Relaxed point defects in NdYZn2As2O2 (R3m)

Each is one defect in a periodic cell, named by the atoms that it adds and removes. Nearby atoms may have rearranged, and its site needn't be the most stable one. Unless it was free, the lattice is the bulk crystal's, which may come from another functional.

As in place of one Nd atom (As15Nd6O14Y7Zn14, charge -2), loosely relaxed in r2SCAN:
56
Lattice="-10.004 -3.4655 0 -8.0032 6.931 0 -2.0008 -1.1552 -10.4319" pbc="T T T"
O -4.099 0.326 -9.664
O -14.304 3.265 -9.657
O -9.934 -3.43 -9.569
O -16.036 0.021 -9.557
O -12.004 -0.042 -9.571
O -8.052 0.007 -9.562
O -9.987 3.361 -9.609
As -11.196 4.949 -9.417
Nd -12.026 -2.413 -8.966
Nd -14.014 1.139 -8.953
Nd -18.058 1.219 -8.96
Nd -6.066 1.175 -8.953
Nd -7.957 -2.311 -8.945
Nd -10.057 1.116 -8.933
As -14.013 -1.166 -6.8
As -10.026 -1.178 -6.801
As -5.999 -1.15 -6.839
As -16.021 2.303 -6.802
As -12.017 2.313 -6.833
As -8.039 2.315 -6.818
As -10.03 5.753 -6.778
Zn -13.992 3.49 -6.102
Zn -10.026 -3.488 -6.018
Zn -12.018 0.036 -6.014
Zn -7.982 -0.015 -6.026
Zn -4.019 -0.012 -6.031
Zn -10.042 3.463 -6.021
Zn -6.019 3.459 -6.031
Zn -6.021 -1.152 -4.258
Zn -12.024 2.278 -4.256
Zn -10.018 -1.162 -4.227
Zn -15.995 2.323 -4.222
Zn -8.036 2.309 -4.219
Zn -3.998 2.276 -4.207
Zn -10.019 5.758 -4.183
As -10.003 -3.468 -3.382
As -12.016 -0.019 -3.367
As -8.022 0.002 -3.394
As -4.008 -0.014 -3.358
As -13.996 3.473 -3.391
As -10.029 3.459 -3.369
As -6.01 3.466 -3.419
Y -7.993 -2.3 -1.363
Y -14.011 1.148 -1.351
Y -10.007 1.142 -1.361
Y -6.029 1.162 -1.366
Y -1.961 1.197 -1.364
Y -7.961 4.606 -1.425
Y -12.045 4.596 -1.317
O -9.949 -1.152 -0.893
O -6.025 -1.1 -0.885
O -11.987 2.22 -0.877
O -15.989 2.302 -0.873
O -8.02 2.295 -0.862
O -4.138 2.363 -0.877
O -9.948 5.773 -0.845

As in place of one Nd atom (As15Nd6O14Y7Zn14, charge -4), loosely relaxed in r2SCAN:
56
Lattice="-10.004 -3.4655 0 -8.0032 6.931 0 -2.0008 -1.1552 -10.4319" pbc="T T T"
O -8.474 2.593 -10.061
O -4.164 0.903 -9.687
O -14.329 3.266 -9.656
O -9.98 -3.406 -9.555
O -8.157 -0.108 -9.542
O -12.003 -0.026 -9.545
O -15.951 0.126 -9.55
As -11.174 4.748 -9.509
Nd -18.044 1.17 -9
Nd -10.029 1.225 -8.958
Nd -6.284 1.319 -9.023
Nd -12.074 -2.365 -8.933
Nd -8.003 -2.342 -8.944
Nd -13.976 1.152 -8.944
As -6.014 -1.105 -6.905
As -10.065 -1.133 -6.781
As -16.037 2.318 -6.789
As -12.032 2.302 -6.803
As -10.053 5.756 -6.847
As -14.052 -1.14 -6.741
As -8.082 2.355 -6.734
Zn -13.996 3.533 -6.113
Zn -10.06 -3.468 -6.011
Zn -7.997 -0.01 -6.027
Zn -4.028 -0.009 -6.048
Zn -10.101 3.507 -5.972
Zn -6.043 3.492 -5.986
Zn -12.059 0.046 -5.94
Zn -6.035 -1.155 -4.305
Zn -10.058 -1.18 -4.188
Zn -12.03 2.224 -4.223
Zn -16.032 2.327 -4.201
Zn -8.071 2.306 -4.179
Zn -4.045 2.263 -4.182
Zn -10.04 5.759 -4.18
As -10.036 -3.484 -3.368
As -8.04 -0.013 -3.406
As -4.045 -0.03 -3.379
As -14.007 3.465 -3.445
As -10.059 3.458 -3.374
As -6.044 3.473 -3.384
As -12.062 -0.069 -3.295
Y -7.992 -2.252 -1.35
Y -14.071 1.146 -1.319
Y -10.077 1.117 -1.34
Y -6.111 1.211 -1.318
Y -12.053 4.593 -1.325
Y -1.975 1.144 -1.168
Y -7.845 4.57 -1.241
O -10.043 5.698 -0.955
O -9.946 -1.16 -0.879
O -6.041 -1.099 -0.898
O -12.003 2.247 -0.884
O -8.205 2.249 -0.895
O -4.202 2.28 -0.919
O -15.866 2.499 -0.934

As in place of one Nd atom (As15Nd6O14Y7Zn14, charge -6), loosely relaxed in r2SCAN:
56
Lattice="-10.004 -3.4655 0 -8.0032 6.931 0 -2.0008 -1.1552 -10.4319" pbc="T T T"
O -14.036 -1.44 -10.064
As -4.031 -1.262 -9.726
O -14.614 2.992 -9.556
O -9.443 3.186 -9.64
O -10.013 -3.372 -9.514
O -7.973 -0.051 -9.51
O -11.835 0.045 -9.515
O -16.177 0.064 -9.477
Nd -12.048 -2.25 -9.028
Nd -14.018 0.858 -8.989
Nd -5.992 1.187 -8.999
Nd -7.977 -2.341 -8.881
Nd -9.926 1.151 -8.924
Nd -18.036 1.26 -8.917
Zn -4.004 -0.55 -7.337
As -12.064 2.342 -7.006
As -7.953 2.272 -6.84
As -14.009 -1.394 -6.724
As -10.033 -1.206 -6.741
As -16.027 2.264 -6.676
As -9.864 5.756 -6.685
As -6.141 -1.163 -6.623
Zn -12.057 0.042 -6.13
Zn -10.016 3.408 -6.144
Zn -5.955 3.404 -5.987
Zn -14.005 3.453 -6.049
Zn -8.087 0.043 -5.902
Zn -9.975 -3.46 -5.773
Zn -12.061 2.351 -4.429
Zn -3.972 2.098 -4.206
Zn -7.994 2.312 -4.249
Zn -10.045 5.803 -4.192
Zn -10.048 -1.169 -4.104
Zn -5.905 -1.055 -4.137
Zn -16.026 2.34 -4.083
As -10.033 3.43 -3.606
As -12.063 0.094 -3.516
As -8.031 0.031 -3.358
As -5.985 3.441 -3.407
As -13.978 3.502 -3.385
As -10.057 -3.472 -3.167
As -3.898 -0.063 -3.118
Y -7.963 -2.241 -1.314
Y -11.997 -1.698 -1.326
Y -5.957 1.072 -1.326
Y -14.077 1.204 -1.278
Y -9.962 1.453 -1.292
Y -8.048 4.448 -1.222
Y -11.951 4.433 -1.124
O -9.802 -1.017 -0.922
O -12.131 2.189 -0.934
O -7.83 2.165 -0.886
O -4.245 2.437 -0.899
O -6.07 -1.121 -0.808
O -15.893 2.477 -0.849
O -9.968 3.741 -0.646

As in place of one Y atom (As15Nd7O14Y6Zn14, charge -2), loosely relaxed in r2SCAN:
56
Lattice="-10.004 -3.4655 0 -8.0032 6.931 0 -2.0008 -1.1552 -10.4319" pbc="T T T"
O -10.002 -3.476 -9.61
O -16.09 0.011 -9.555
O -11.933 -0.037 -9.557
O -8.007 0.028 -9.566
O -9.999 3.419 -9.566
O -4.016 0.096 -9.549
O -14.029 3.386 -9.392
Nd -12.051 4.615 -9.062
Nd -11.986 -2.321 -8.958
Nd -7.969 -2.335 -8.97
Nd -14.009 1.117 -9.047
Nd -18.04 1.15 -8.961
Nd -6.031 1.167 -8.962
Nd -10.004 1.153 -8.945
As -9.989 -1.191 -6.879
As -6.027 -1.193 -6.863
As -16.023 2.277 -6.891
As -8.006 2.297 -6.854
As -14.007 -1.172 -6.807
As -12.008 2.307 -6.842
As -10.026 5.727 -6.843
Zn -4.017 -0.042 -6.138
Zn -10.003 -3.498 -6.04
Zn -11.984 0.008 -6.041
Zn -8.001 0.004 -6.031
Zn -14.025 3.409 -6.007
Zn -10.011 3.424 -5.952
Zn -6.019 3.46 -6.032
Zn -9.994 -1.169 -4.272
Zn -15.992 2.32 -4.264
Zn -6.038 -1.221 -4.25
Zn -14.034 -1.121 -4.195
Zn -8.068 2.335 -4.219
Zn -10.031 5.737 -4.172
Zn -12.014 2.321 -4.14
As -10.015 -3.462 -3.484
As -11.993 -0.026 -3.474
As -4.046 -0.004 -3.454
As -7.998 0.008 -3.448
As -14.025 3.452 -3.41
As -10.028 3.471 -3.357
As -6.033 3.478 -3.436
Y -8.051 -2.358 -1.418
Y -10.002 1.107 -1.376
Y -13.998 1.152 -1.378
Y -5.982 1.246 -1.359
Y -7.982 4.623 -1.38
Y -2.027 1.192 -1.349
As -4.22 -1.24 -1.241
O -9.985 -1.174 -0.88
O -6.182 -1.074 -0.93
O -16.04 2.315 -0.876
O -7.983 2.297 -0.862
O -4.044 2.41 -0.885
O -9.567 6.029 -0.851
O -11.995 1.775 -0.816

As in place of one Y atom (As15Nd7O14Y6Zn14, charge -4), loosely relaxed in r2SCAN:
56
Lattice="-10.004 -3.4655 0 -8.0032 6.931 0 -2.0008 -1.1552 -10.4319" pbc="T T T"
O -16.062 0.015 -9.563
O -7.836 0.059 -9.562
O -4.009 0.087 -9.558
O -10.125 -3.6 -9.504
O -11.823 0.049 -9.537
O -9.978 3.424 -9.541
O -13.967 3.579 -9.408
Nd -13.988 1.191 -9.254
Nd -8.099 -2.296 -9.143
Nd -11.974 -2.281 -8.983
Nd -18.009 1.128 -8.966
Nd -9.894 1.135 -8.981
Nd -5.942 1.212 -8.98
Nd -11.962 4.662 -9.04
As -13.966 -1.066 -6.953
As -9.948 -1.169 -6.918
As -5.95 -1.122 -6.866
As -15.95 2.344 -6.887
As -11.935 2.332 -6.866
As -7.967 2.337 -6.85
As -10.005 5.793 -6.794
Zn -9.967 -3.476 -6.051
Zn -15.96 0.043 -6.06
Zn -11.957 0.023 -6.085
Zn -7.953 0.018 -6.076
Zn -13.933 3.492 -6.133
Zn -3.972 0.103 -5.996
Zn -9.966 3.49 -5.93
Zn -13.981 -1.205 -4.316
Zn -9.974 -1.168 -4.316
Zn -5.912 -1.211 -4.245
Zn -15.979 2.321 -4.241
Zn -11.962 2.299 -4.176
Zn -8.014 2.322 -4.233
Zn -10.043 5.715 -4.059
As -11.977 -0.041 -3.564
As -7.939 -0.04 -3.554
As -9.981 -3.454 -3.497
As -5.959 3.464 -3.482
As -4.012 0.022 -3.392
As -13.96 3.453 -3.385
As -9.98 3.409 -3.32
Y -13.922 1.128 -1.381
Y -6.069 1.204 -1.379
Y -1.996 1.227 -1.381
Y -7.967 4.693 -1.375
Y -8.03 -2.314 -1.318
Y -9.703 0.915 -1.311
As -12.943 4.294 -1.004
O -10.041 -1.285 -0.898
O -16.057 2.257 -0.883
O -4.02 2.337 -0.9
O -7.865 2.454 -0.895
O -11.842 1.174 -0.775
O -9.543 6.092 -0.816
O -7.499 -0.283 -0.505

As in place of one Y atom (As15Nd7O14Y6Zn14, charge -6), loosely relaxed in r2SCAN:
56
Lattice="-10.004 -3.4655 0 -8.0032 6.931 0 -2.0008 -1.1552 -10.4319" pbc="T T T"
O -10.078 -3.48 -9.582
O -7.948 0.101 -9.564
O -9.982 3.46 -9.62
O -11.796 0.018 -9.536
O -4.065 0.008 -9.528
O -16.175 0.089 -9.527
O -14.067 3.674 -9.152
Nd -8.029 -2.265 -9.059
Nd -12.101 -2.242 -9.062
Nd -12.052 4.615 -9.136
Nd -13.988 1.122 -8.953
Nd -18.082 1.216 -9.001
Nd -9.953 1.223 -8.99
Nd -5.938 1.266 -9.045
As -16.037 2.336 -6.971
As -11.98 2.368 -6.966
As -10.012 -1.128 -6.917
As -7.955 2.348 -6.949
As -10.076 5.831 -6.901
As -13.967 -1.112 -6.841
As -5.983 -1.064 -6.827
Zn -10.04 -3.45 -6.109
Zn -7.997 0.042 -6.074
Zn -15.976 0.063 -6.095
Zn -11.978 0.149 -6.07
Zn -13.975 3.497 -6.119
Zn -10.004 3.488 -6.08
Zn -4.017 0.062 -5.914
Zn -16.076 2.341 -4.404
Zn -7.911 2.332 -4.385
Zn -9.998 -1.102 -4.331
Zn -6.004 -1.099 -4.163
Zn -3.985 2.286 -4.196
Zn -10.073 5.805 -4.162
As -10.032 -3.396 -3.566
As -11.989 0.079 -3.558
As -14.151 3.501 -3.616
As -9.833 3.5 -3.608
As -8.05 0.083 -3.49
As -5.961 3.533 -3.492
As -4.007 0.023 -3.317
Zn -12 2.522 -3.338
Y -7.977 -2.318 -1.412
Y -6.097 1.225 -1.39
Y -7.999 4.719 -1.428
Y -11.981 -2.024 -1.327
Y -13.867 1.134 -1.286
Y -10.099 1.122 -1.298
As -11.957 3.389 -1.073
O -9.864 -1.224 -0.955
O -16.041 2.326 -0.921
O -4.168 2.304 -0.935
O -7.956 2.385 -0.905
O -9.451 6.222 -0.876
O -6.505 -0.833 -0.833
O -11.985 0.213 -0.229

As in place of one Y atom (As15Nd7O14Y6Zn14, charge -3, atomic moments summing to 0.6 μB), loosely relaxed in r2SCAN:
56
Lattice="-10.004 -3.4655 0 -8.0032 6.931 0 -2.0008 -1.1552 -10.4319" pbc="T T T"
O -9.996 -3.495 -9.613
O -16.122 0.01 -9.575
O -11.903 -0.045 -9.575
O -8.019 0.059 -9.571
O -4.007 0.098 -9.565
O -10.008 3.419 -9.574
O -14.003 3.278 -9.174
Nd -12.09 4.607 -9.052
Nd -11.987 -2.333 -8.975
Nd -7.926 -2.342 -8.976
Nd -14.009 1.063 -9.033
Nd -6.022 1.142 -8.979
Nd -18.052 1.152 -8.97
Nd -10.003 1.154 -8.964
As -9.979 -1.199 -6.893
As -14 -1.118 -6.933
As -16.029 2.281 -6.864
As -8.002 2.3 -6.85
As -10.049 5.735 -6.859
As -6.007 -1.165 -6.839
As -11.99 2.308 -6.802
Zn -11.976 0.001 -6.053
Zn -4.003 0.057 -6.1
Zn -10.024 -3.509 -6.041
Zn -7.998 0.002 -6.032
Zn -14.02 3.431 -6.006
Zn -6.01 3.459 -6.039
Zn -9.998 3.44 -5.94
Zn -9.999 -1.17 -4.287
Zn -14.028 -1.148 -4.318
Zn -15.995 2.319 -4.251
Zn -6.004 -1.205 -4.209
Zn -8.066 2.34 -4.209
Zn -10.051 5.741 -4.168
Zn -12.012 2.317 -4.131
As -10.023 -3.462 -3.482
As -12.011 -0.037 -3.498
As -8.006 0.004 -3.457
As -4.031 0.038 -3.523
As -6.01 3.463 -3.454
As -14.025 3.456 -3.392
As -10.027 3.474 -3.345
Y -8.048 -2.352 -1.412
Y -14.005 1.142 -1.388
Y -9.991 1.1 -1.38
Y -5.961 1.222 -1.375
Y -2.049 1.176 -1.36
Y -7.999 4.627 -1.383
As -4.209 -1.176 -1.074
O -9.98 -1.178 -0.897
O -6.228 -1.039 -0.901
O -16.061 2.311 -0.89
O -7.978 2.31 -0.882
O -4.038 2.413 -0.902
O -9.616 6.006 -0.856
O -11.995 1.726 -0.82

As in place of one Zn atom (As15Nd7O14Y7Zn13, charge +1), loosely relaxed in r2SCAN:
56
Lattice="-10.004 -3.4655 0 -8.0032 6.931 0 -2.0008 -1.1552 -10.4319" pbc="T T T"
O -9.987 -3.452 -9.574
O -16.001 0.002 -9.59
O -12.001 0.003 -9.576
O -8.006 0.003 -9.572
O -4.01 0.013 -9.591
O -14.004 3.459 -9.581
O -9.995 3.464 -9.585
Nd -12.002 -2.317 -8.964
Nd -14.01 1.139 -8.955
Nd -17.992 1.152 -8.961
Nd -6.006 1.165 -8.961
Nd -12.005 4.625 -8.973
Nd -7.993 -2.308 -8.94
Nd -9.997 1.152 -8.947
As -10.004 5.759 -6.934
As -6.005 -1.163 -6.84
As -14.003 -1.149 -6.841
As -10.007 -1.147 -6.838
As -15.987 2.299 -6.839
As -12.01 2.299 -6.835
As -7.984 2.297 -6.84
Zn -9.976 -3.457 -6.106
Zn -4.016 0.01 -6.105
Zn -9.993 3.43 -6.11
Zn -12.005 0 -6.024
Zn -7.999 -0.004 -6.025
Zn -13.997 3.473 -6.029
Zn -5.996 3.465 -6.026
Zn -13.986 -1.12 -4.258
Zn -10.027 -1.129 -4.251
Zn -15.987 2.271 -4.25
Zn -7.964 2.318 -4.259
Zn -6.037 -1.163 -4.241
Zn -12.045 2.321 -4.243
As -10.017 5.754 -4.182
As -9.951 -3.437 -3.402
As -12.008 0.025 -3.398
As -8.024 0.02 -3.413
As -4.049 0.031 -3.396
As -9.993 3.409 -3.366
As -14.022 3.482 -3.407
As -5.985 3.458 -3.398
Y -14.003 1.157 -1.372
Y -6.023 1.169 -1.35
Y -2.004 1.174 -1.366
Y -12.019 4.618 -1.356
Y -7.979 4.614 -1.362
Y -7.972 -2.297 -1.35
Y -10.007 1.131 -1.35
O -9.999 -1.158 -0.87
O -5.994 -1.156 -0.855
O -16 2.318 -0.865
O -12 2.321 -0.865
O -8 2.311 -0.861
O -4.005 2.301 -0.868
O -10.003 5.771 -0.874

Nd in place of one O atom (As14Nd8O13Y7Zn14, charge +1, atomic moments summing to 1.5 μB), relaxed in r2SCAN:
56
Lattice="-10.004 -3.4655 0 -8.0032 6.931 0 -2.0008 -1.1552 -10.4319" pbc="T T T"
O -4.006 -0.214 -9.772
O -13.799 3.614 -9.77
O -10.214 3.585 -9.796
O -10.068 -3.478 -9.577
O -7.977 -0.043 -9.563
O -11.98 0.07 -9.559
O -15.983 -0.012 -9.537
Nd -12.015 -2.311 -8.97
Nd -7.984 -2.324 -8.963
Nd -6.003 1.117 -8.965
Nd -18.037 1.171 -8.986
Nd -13.985 1.175 -8.968
Nd -10.004 1.197 -8.976
Nd -12.015 4.644 -8.491
As -13.993 -1.214 -6.903
As -9.986 -1.17 -6.869
As -16.03 2.305 -6.923
As -8.031 2.332 -6.884
As -6.058 -1.113 -6.753
As -11.979 2.284 -6.789
As -9.941 5.82 -6.783
Zn -5.975 3.449 -6.169
Zn -11.996 -0.039 -6.102
Zn -14.039 3.447 -6.088
Zn -9.944 -3.423 -5.96
Zn -8.066 0.062 -5.996
Zn -9.977 3.498 -5.96
Zn -4 -0.026 -5.945
Zn -13.881 -1.256 -4.274
Zn -16.142 2.21 -4.308
Zn -9.989 5.782 -4.277
Zn -9.992 -1.186 -4.206
Zn -6.019 -1.134 -4.172
Zn -8.036 2.315 -4.241
Zn -12.027 2.448 -4.235
As -11.977 0.128 -3.582
As -5.893 3.348 -3.61
As -14.184 3.42 -3.557
As -8.026 0.027 -3.424
As -10.048 -3.49 -3.286
As -3.946 -0.051 -3.287
As -9.997 3.533 -3.316
Y -12.003 -1.698 -1.479
Y -12.543 4.317 -1.505
Y -7.457 4.307 -1.516
Y -8.134 -2.291 -1.37
Y -5.942 1.049 -1.362
Y -14.001 1.148 -1.37
Y -9.941 1.286 -1.364
Nd -9.996 5.729 -1.162
O -6.18 -1.219 -0.863
O -9.97 -0.96 -0.857
O -12.069 2.196 -0.872
O -7.851 2.187 -0.869
O -15.858 2.285 -0.877
O -4.076 2.411 -0.873

Nd in place of one O atom (As14Nd8O13Y7Zn14, charge +3, atomic moments summing to 1.4 μB), loosely relaxed in r2SCAN:
56
Lattice="-10.004 -3.4655 0 -8.0032 6.931 0 -2.0008 -1.1552 -10.4319" pbc="T T T"
O -10.245 3.639 -9.865
O -13.761 3.671 -9.862
O -3.991 -0.214 -9.769
O -10.073 -3.483 -9.582
O -7.972 -0.058 -9.562
O -11.983 0.079 -9.558
O -15.995 -0.001 -9.531
Nd -12.005 -2.307 -8.956
Nd -7.995 -2.324 -8.979
Nd -6.017 1.13 -8.952
Nd -18.038 1.16 -9.002
Nd -13.983 1.156 -8.965
Nd -10.002 1.174 -8.958
Nd -12.019 4.68 -8.452
As -13.992 -1.218 -6.884
As -16.037 2.297 -6.913
As -8.038 2.332 -6.874
As -9.982 -1.173 -6.85
As -11.985 2.28 -6.797
As -9.942 5.818 -6.766
As -6.06 -1.115 -6.733
Zn -5.979 3.437 -6.177
Zn -11.994 -0.041 -6.097
Zn -14.051 3.439 -6.103
Zn -9.942 -3.424 -5.977
Zn -8.068 0.065 -5.98
Zn -9.983 3.49 -5.97
Zn -4.002 -0.023 -5.947
Zn -13.863 -1.241 -4.275
Zn -16.143 2.202 -4.324
Zn -12.033 2.445 -4.251
Zn -9.993 5.776 -4.289
Zn -9.984 -1.177 -4.198
Zn -6.024 -1.126 -4.17
Zn -8.03 2.312 -4.247
As -11.969 0.137 -3.562
As -5.88 3.339 -3.608
As -14.193 3.419 -3.557
As -8.022 0.029 -3.407
As -10.063 -3.5 -3.263
As -3.938 -0.057 -3.257
As -10 3.545 -3.291
Y -12.536 4.286 -1.558
Y -7.453 4.266 -1.561
Y -12.005 -1.679 -1.471
Y -8.122 -2.285 -1.372
Y -5.948 1.037 -1.362
Y -14.008 1.142 -1.365
Y -9.928 1.259 -1.367
Nd -9.978 5.761 -1.124
O -6.161 -1.25 -0.874
O -12.08 2.22 -0.867
O -7.849 2.201 -0.856
O -15.877 2.261 -0.89
O -4.062 2.416 -0.858
O -9.987 -0.959 -0.847

Nd in place of one O atom (As14Nd8O13Y7Zn14, charge +5), loosely relaxed in r2SCAN:
56
Lattice="-10.004 -3.4655 0 -8.0032 6.931 0 -2.0008 -1.1552 -10.4319" pbc="T T T"
O -10.33 3.642 -9.952
O -3.984 -0.417 -9.933
O -13.647 3.708 -9.95
O -10.084 -3.48 -9.586
O -7.973 -0.056 -9.568
O -11.974 0.075 -9.568
O -15.998 -0.002 -9.526
Nd -11.993 -2.301 -8.975
Nd -8.024 -2.307 -8.967
Nd -13.979 1.136 -8.966
Nd -6.039 1.137 -8.967
Nd -18.022 1.165 -9
Nd -10 1.169 -8.974
Nd -12.032 4.678 -8.234
As -13.995 -1.24 -6.911
As -9.991 -1.172 -6.86
As -16.041 2.295 -6.913
As -8.044 2.335 -6.874
As -11.977 2.269 -6.765
As -6.078 -1.091 -6.687
As -9.925 5.827 -6.718
Zn -5.974 3.428 -6.223
Zn -12.008 -0.055 -6.139
Zn -14.072 3.437 -6.097
Zn -9.928 -3.411 -5.981
Zn -8.095 0.076 -5.974
Zn -3.997 -0.009 -5.904
Zn -9.96 3.49 -5.947
Zn -13.852 -1.245 -4.322
Zn -16.14 2.199 -4.337
Zn -8.024 2.308 -4.254
Zn -9.984 -1.187 -4.235
Zn -12.021 2.466 -4.243
Zn -9.991 5.778 -4.232
Zn -6.041 -1.102 -4.125
As -11.966 0.161 -3.589
As -5.858 3.326 -3.637
As -14.2 3.42 -3.57
As -8.049 0.033 -3.398
As -10.07 -3.508 -3.223
As -3.918 -0.051 -3.211
As -9.995 3.564 -3.223
Y -12.007 -1.678 -1.6
Y -12.583 4.305 -1.604
Y -7.407 4.281 -1.647
Y -8.132 -2.279 -1.376
Y -5.962 1.043 -1.367
Y -13.994 1.15 -1.36
Y -9.922 1.257 -1.372
O -6.159 -1.262 -0.86
O -10.036 -0.966 -0.861
O -15.887 2.239 -0.886
O -7.834 2.24 -0.873
O -12.095 2.256 -0.863
O -4.009 2.417 -0.869
Nd -9.962 5.751 -0.837

Nd in place of one O atom (As14Nd8O13Y7Zn14, charge -1), loosely relaxed in r2SCAN:
56
Lattice="-10.004 -3.4655 0 -8.0032 6.931 0 -2.0008 -1.1552 -10.4319" pbc="T T T"
O -10.052 -3.459 -9.547
O -15.99 -0.009 -9.522
O -7.978 -0.025 -9.539
O -11.982 0.051 -9.546
O -4.001 0.173 -9.493
O -14.179 3.39 -9.479
O -9.838 3.382 -9.491
Nd -12.035 4.616 -9.124
Nd -11.998 -2.258 -8.935
Nd -8.042 -2.31 -8.909
Nd -13.989 1.131 -8.912
Nd -9.99 1.14 -8.916
Nd -6.029 1.147 -8.908
Nd -17.96 1.158 -8.926
As -10.049 5.744 -7.073
As -6.007 -1.18 -6.866
As -12.013 2.325 -6.869
As -13.993 -1.142 -6.801
As -10.005 -1.146 -6.804
As -16.002 2.293 -6.802
As -7.976 2.29 -6.801
Zn -10.025 -3.476 -6.126
Zn -4.024 -0.005 -6.114
Zn -9.993 3.438 -6.122
Zn -11.994 0.043 -6.02
Zn -7.977 -0.015 -5.98
Zn -13.996 3.473 -6.032
Zn -5.995 3.459 -5.989
Zn -10.009 5.759 -4.74
Zn -6.059 -1.176 -4.242
Zn -13.971 -1.118 -4.213
Zn -10.011 -1.107 -4.203
Zn -15.998 2.263 -4.215
Zn -12.037 2.342 -4.244
Zn -7.951 2.264 -4.201
As -9.98 -3.442 -3.527
As -4.056 0.018 -3.534
As -9.979 3.419 -3.541
As -8.009 -0.012 -3.373
As -11.993 0.057 -3.416
As -5.973 3.439 -3.385
As -14.041 3.463 -3.425
Nd -10.015 5.774 -2.095
Y -8.137 -2.323 -1.332
Y -12.004 -1.982 -1.258
Y -5.922 1.064 -1.334
Y -13.996 1.155 -1.342
Y -9.959 1.294 -1.35
Y -7.72 4.457 -1.253
Y -12.318 4.465 -1.246
O -6.16 -1.209 -0.832
O -9.986 -0.991 -0.846
O -12.066 2.218 -0.833
O -7.876 2.208 -0.837
O -15.881 2.307 -0.839
O -4.048 2.411 -0.836

Nd in place of one O atom (As14Nd8O13Y7Zn14, charge +2, atomic moments summing to 2.2 μB), loosely relaxed in r2SCAN:
56
Lattice="-10.004 -3.4655 0 -8.0032 6.931 0 -2.0008 -1.1552 -10.4319" pbc="T T T"
O -4.001 -0.218 -9.779
O -13.828 3.585 -9.763
O -10.198 3.571 -9.785
O -10.073 -3.483 -9.575
O -7.965 -0.042 -9.564
O -11.983 0.074 -9.563
O -15.995 0 -9.537
Nd -12.016 -2.313 -8.969
Nd -7.996 -2.317 -8.963
Nd -6 1.124 -8.965
Nd -18.033 1.159 -8.985
Nd -13.983 1.166 -8.965
Nd -10.001 1.183 -8.967
Nd -12.019 4.634 -8.485
As -13.99 -1.21 -6.898
As -9.988 -1.171 -6.866
As -16.035 2.303 -6.906
As -8.026 2.323 -6.873
As -6.052 -1.119 -6.756
As -11.982 2.279 -6.789
As -9.951 5.807 -6.788
Zn -5.977 3.444 -6.164
Zn -11.995 -0.039 -6.099
Zn -14.045 3.445 -6.084
Zn -9.956 -3.426 -5.977
Zn -4.001 -0.017 -5.962
Zn -8.059 0.05 -5.986
Zn -9.974 3.487 -5.969
Zn -13.872 -1.236 -4.287
Zn -16.134 2.207 -4.307
Zn -9.994 5.785 -4.297
Zn -9.994 -1.178 -4.218
Zn -6.02 -1.131 -4.172
Zn -8.027 2.313 -4.236
Zn -12.023 2.455 -4.234
As -11.97 0.143 -3.565
As -5.887 3.347 -3.597
As -14.18 3.423 -3.552
As -8.028 0.023 -3.419
As -10.05 -3.49 -3.301
As -3.945 -0.039 -3.297
As -9.993 3.545 -3.304
Y -12.008 -1.7 -1.49
Y -12.547 4.323 -1.51
Y -7.46 4.313 -1.521
Y -8.126 -2.291 -1.371
Y -5.951 1.056 -1.366
Y -13.998 1.155 -1.371
Y -9.935 1.261 -1.367
Nd -10 5.759 -1.171
O -6.178 -1.218 -0.86
O -9.975 -0.971 -0.857
O -12.063 2.212 -0.87
O -7.857 2.2 -0.863
O -15.867 2.282 -0.876
O -4.066 2.42 -0.87

Nd in place of one O atom (As14Nd8O13Y7Zn14, charge +4, atomic moments summing to 0.7 μB), loosely relaxed in r2SCAN:
56
Lattice="-10.004 -3.4655 0 -8.0032 6.931 0 -2.0008 -1.1552 -10.4319" pbc="T T T"
O -4 -0.331 -9.854
O -13.722 3.743 -9.911
O -10.278 3.672 -9.931
O -10.079 -3.49 -9.584
O -7.98 -0.06 -9.563
O -11.98 0.078 -9.561
O -15.991 -0.011 -9.527
Nd -11.996 -2.309 -8.961
Nd -8.012 -2.318 -8.971
Nd -13.983 1.137 -8.959
Nd -6.028 1.123 -8.959
Nd -18.03 1.16 -9.008
Nd -10.006 1.17 -8.968
Nd -12.031 4.694 -8.371
As -13.989 -1.231 -6.895
As -9.985 -1.174 -6.857
As -16.037 2.293 -6.917
As -8.042 2.333 -6.872
As -11.979 2.277 -6.784
As -6.068 -1.105 -6.704
As -9.936 5.825 -6.741
Zn -5.971 3.431 -6.21
Zn -11.995 -0.045 -6.104
Zn -14.058 3.437 -6.108
Zn -9.932 -3.418 -5.978
Zn -8.084 0.068 -5.976
Zn -9.974 3.496 -5.959
Zn -4.001 -0.019 -5.919
Zn -13.85 -1.252 -4.295
Zn -16.142 2.199 -4.333
Zn -8.026 2.305 -4.255
Zn -9.991 5.781 -4.263
Zn -9.987 -1.187 -4.211
Zn -12.035 2.447 -4.244
Zn -6.031 -1.107 -4.145
As -11.968 0.142 -3.579
As -5.866 3.324 -3.623
As -14.196 3.426 -3.561
As -8.041 0.031 -3.4
As -9.999 3.556 -3.26
As -10.062 -3.512 -3.242
As -3.927 -0.061 -3.215
Y -12.572 4.298 -1.563
Y -7.418 4.286 -1.615
Y -11.995 -1.666 -1.509
Y -8.132 -2.281 -1.374
Y -5.965 1.04 -1.361
Y -13.987 1.134 -1.363
Y -9.929 1.266 -1.369
Nd -9.973 5.741 -1.011
O -6.17 -1.257 -0.868
O -15.869 2.239 -0.895
O -12.088 2.24 -0.857
O -7.84 2.235 -0.867
O -4.053 2.409 -0.859
O -9.991 -0.957 -0.843
